Relaxed structures: Sr2PdGa3

In Sr2PdGa3, every Pd atom was replaced by Cu, Ag or Au. Each began in the structure of Sr2PdGa3, and the atoms and the lattice relaxed within its symmetry.

Sr2PdGa3 (P-6m2), relaxed in LDA (GPAW):
{"group": "P-6m2", "cell": {"a": 4.29, "c": 8.866}, "sites": [["Ga", "1b", 0, 0, 0.5], ["Ga", "1c", "1/3", "2/3", 0], ["Ga", "1d", "1/3", "2/3", 0.5], ["Pd", "1a", 0, 0, 0], ["Sr", "2i", "2/3", "1/3", 0.2415]]}

Sr2PdGa3 (P-6m2), relaxed in MS-PBEl (VASP):
{"group": "P-6m2", "cell": {"a": 4.358, "c": 9.404}, "sites": [["Ga", "1b", 0, 0, 0.5], ["Ga", "1c", "1/3", "2/3", 0], ["Ga", "1d", "1/3", "2/3", 0.5], ["Pd", "1a", 0, 0, 0], ["Sr", "2i", "2/3", "1/3", 0.2424]]}

Sr2CuGa3 (P-6m2), relaxed in PBEsol (our DFT code):
{"group": "P-6m2", "cell": {"a": 4.32, "c": 8.869}, "sites": [["Cu", "1a", 0, 0, 0], ["Ga", "1b", 0, 0, 0.5], ["Ga", "1c", "1/3", "2/3", 0], ["Ga", "1d", "1/3", "2/3", 0.5], ["Sr", "2i", "2/3", "1/3", 0.2393]]}

Sr2CuGa3 (P-6m2), relaxed in LDA (GPAW) (doubtful: it relaxed to a cell whose proportions differ from the given one's by over 8%):
{"group": "P-6m2", "cell": {"a": 4.286, "c": 8.717}, "sites": [["Cu", "1a", 0, 0, 0], ["Ga", "1b", 0, 0, 0.5], ["Ga", "1c", "1/3", "2/3", 0], ["Ga", "1d", "1/3", "2/3", 0.5], ["Sr", "2i", "2/3", "1/3", 0.2391]]}

Sr2CuGa3 (P-6m2), relaxed in MS-PBEl (VASP):
{"group": "P-6m2", "cell": {"a": 4.336, "c": 9.358}, "sites": [["Cu", "1a", 0, 0, 0], ["Ga", "1b", 0, 0, 0.5], ["Ga", "1c", "1/3", "2/3", 0], ["Ga", "1d", "1/3", "2/3", 0.5], ["Sr", "2i", "2/3", "1/3", 0.2424]]}

Sr2AgGa3 (P-6m2), relaxed in PBEsol (our DFT code):
{"group": "P-6m2", "cell": {"a": 4.461, "c": 8.68}, "sites": [["Ag", "1a", 0, 0, 0], ["Ga", "1b", 0, 0, 0.5], ["Ga", "1c", "1/3", "2/3", 0], ["Ga", "1d", "1/3", "2/3", 0.5], ["Sr", "2i", "2/3", "1/3", 0.2455]]}

Sr2AgGa3 (P-6m2), relaxed in LDA (GPAW):
{"group": "P-6m2", "cell": {"a": 4.416, "c": 8.533}, "sites": [["Ag", "1a", 0, 0, 0], ["Ga", "1b", 0, 0, 0.5], ["Ga", "1c", "1/3", "2/3", 0], ["Ga", "1d", "1/3", "2/3", 0.5], ["Sr", "2i", "2/3", "1/3", 0.245]]}

Sr2AgGa3 (P-6m2), relaxed in MS-PBEl (VASP):
{"group": "P-6m2", "cell": {"a": 4.473, "c": 9.247}, "sites": [["Ag", "1a", 0, 0, 0], ["Ga", "1b", 0, 0, 0.5], ["Ga", "1c", "1/3", "2/3", 0], ["Ga", "1d", "1/3", "2/3", 0.5], ["Sr", "2i", "2/3", "1/3", 0.2461]]}

Sr2AuGa3 (P-6m2), relaxed in PBEsol (our DFT code):
{"group": "P-6m2", "cell": {"a": 4.437, "c": 8.691}, "sites": [["Au", "1a", 0, 0, 0], ["Ga", "1b", 0, 0, 0.5], ["Ga", "1c", "1/3", "2/3", 0], ["Ga", "1d", "1/3", "2/3", 0.5], ["Sr", "2i", "2/3", "1/3", 0.2419]]}

Sr2AuGa3 (P-6m2), relaxed in LDA (GPAW):
{"group": "P-6m2", "cell": {"a": 4.411, "c": 8.512}, "sites": [["Au", "1a", 0, 0, 0], ["Ga", "1b", 0, 0, 0.5], ["Ga", "1c", "1/3", "2/3", 0], ["Ga", "1d", "1/3", "2/3", 0.5], ["Sr", "2i", "2/3", "1/3", 0.2419]]}

Sr2AuGa3 (P-6m2), relaxed in MS-PBEl (VASP):
{"group": "P-6m2", "cell": {"a": 4.456, "c": 9.192}, "sites": [["Au", "1a", 0, 0, 0], ["Ga", "1b", 0, 0, 0.5], ["Ga", "1c", "1/3", "2/3", 0], ["Ga", "1d", "1/3", "2/3", 0.5], ["Sr", "2i", "2/3", "1/3", 0.2401]]}
